Relaxed structures: Fm-3m Cu(100) on R-3m SrCeN2(10-14)

4 cells of Cu(100) on 1 of SrCeN2(10-14), with [001] along [1-210]; the film is strained by +2.2% and +1.7% in the plane and −2.9% along its normal. The learned potential PET-MAD placed the film on the substrate, for up to three pairs of terminations. DFT then relaxed up to 6 Å on each side of the interface, with the rest of the substrate held and the rest of the film rigid, and the same atoms of each slab alone.

The interface (9 Ce, 28 Cu, 18 N and 9 Sr atoms), relaxed in r2SCAN+rVV10:
64
Lattice="3.6314 0 0 0 7.2935 0 0 0 48" pbc="T T F"
Sr 3.63 0.122 7.377
N 1.809 2.224 7.493
Ce 0.012 3.728 7.53
N 1.803 5.387 7.695
N 0.006 3.935 9.837
Sr 1.821 1.915 10.034
Ce 1.815 5.593 9.993
N 3.629 7.187 10.133
N 1.816 5.77 12.43
Ce 0 0.092 12.576
Sr 0 3.739 12.576
N 1.816 1.708 12.722
N 0 0.284 15.003
Ce 1.816 1.9 15.149
Sr 1.816 5.547 15.149
N 0 3.516 15.295
N 1.816 2.092 17.576
Sr 0 0.061 17.722
Ce 0 3.708 17.722
N 1.816 5.324 17.868
N 0 3.9 20.149
Sr 1.816 1.869 20.295
Ce 1.816 5.516 20.295
N 0 7.132 20.441
N 1.816 5.708 22.723
Ce 0 0.031 22.868
Sr 0 3.677 22.868
N 1.816 1.646 23.014
N 3.631 0.229 25.276
Ce 1.814 1.823 25.439
Sr 1.814 5.48 25.435
N 3.629 3.457 25.608
N 1.812 1.99 27.849
Ce 3.628 3.64 27.95
Sr 3.629 7.28 27.945
N 1.811 5.219 28.025
Cu 1.81 1.817 29.978
Cu 1.81 5.405 30.044
Cu 3.623 3.564 30.592
Cu 3.622 7.268 30.605
Cu 3.622 1.774 32.094
Cu 1.807 3.603 32.094
Cu 3.622 5.411 32.076
Cu 1.806 7.23 32.088
Cu 1.806 1.768 33.817
Cu 3.621 3.592 33.818
Cu 1.806 5.416 33.818
Cu 3.621 7.239 33.812
Cu 3.621 1.768 35.524
Cu 1.805 3.592 35.524
Cu 3.621 5.415 35.524
Cu 1.805 7.238 35.524
Cu 1.804 1.769 37.225
Cu 3.62 3.592 37.225
Cu 1.804 5.415 37.225
Cu 3.62 7.239 37.225
Cu 3.618 1.767 38.958
Cu 1.802 3.591 38.958
Cu 3.618 5.414 38.958
Cu 1.802 7.237 38.958
Cu 1.802 1.767 40.625
Cu 3.618 3.59 40.625
Cu 1.802 5.413 40.625
Cu 3.618 7.237 40.625

The slab of R-3m SrCeN2(10-14) alone (9 Ce, 18 N and 9 Sr atoms), relaxed in r2SCAN+rVV10:
36
Lattice="3.6314 0 0 0 7.2935 0 0 0 34.56" pbc="T T F"
Sr 3.63 0.122 6.933
N 1.809 2.224 7.049
Ce 0.012 3.728 7.087
N 1.803 5.387 7.252
N 0.006 3.935 9.394
Ce 1.815 5.593 9.55
Sr 1.821 1.915 9.591
N 3.629 7.187 9.69
N 1.816 5.77 11.987
Ce 0 0.092 12.133
Sr 0 3.739 12.133
N 1.816 1.708 12.278
N 0 0.284 14.56
Ce 1.816 1.9 14.706
Sr 1.816 5.547 14.706
N 0 3.516 14.852
N 1.816 2.092 17.133
Sr 0 0.061 17.279
Ce 0 3.708 17.279
N 1.816 5.324 17.425
N 0 3.9 19.706
Sr 1.816 1.869 19.852
Ce 1.816 5.516 19.852
N 0 7.132 19.998
N 1.816 5.708 22.279
Ce 0 0.031 22.425
Sr 0 3.677 22.425
N 1.816 1.646 22.571
N 0 0.225 24.872
Ce 1.816 1.819 25.009
Sr 1.816 5.495 24.98
N 0 3.471 25.197
N 1.815 2.017 27.328
Ce 0.001 3.672 27.483
N 1.814 5.182 27.504
Sr 0 0.004 27.617

The strained slab of Fm-3m Cu(100) alone (28 Cu atoms), relaxed in r2SCAN+rVV10:
28
Lattice="3.6314 0 0 0 7.2935 0 0 0 24" pbc="T T F"
Cu 1.798 1.749 6.863
Cu 3.614 3.571 6.862
Cu 1.798 5.396 6.862
Cu 3.614 7.22 6.863
Cu 3.614 1.749 8.537
Cu 1.798 3.573 8.537
Cu 3.614 5.396 8.535
Cu 1.798 7.219 8.536
Cu 1.799 1.749 10.278
Cu 3.614 3.573 10.278
Cu 1.799 5.396 10.278
Cu 3.614 7.219 10.277
Cu 3.615 1.749 12
Cu 1.799 3.573 12
Cu 3.615 5.396 12
Cu 1.799 7.219 12
Cu 1.798 1.75 13.701
Cu 3.614 3.573 13.701
Cu 1.798 5.396 13.701
Cu 3.614 7.22 13.701
Cu 3.612 1.748 15.433
Cu 1.796 3.571 15.433
Cu 3.612 5.395 15.433
Cu 1.796 7.218 15.433
Cu 1.796 1.748 17.101
Cu 3.611 3.571 17.101
Cu 1.796 5.394 17.101
Cu 3.611 7.218 17.101
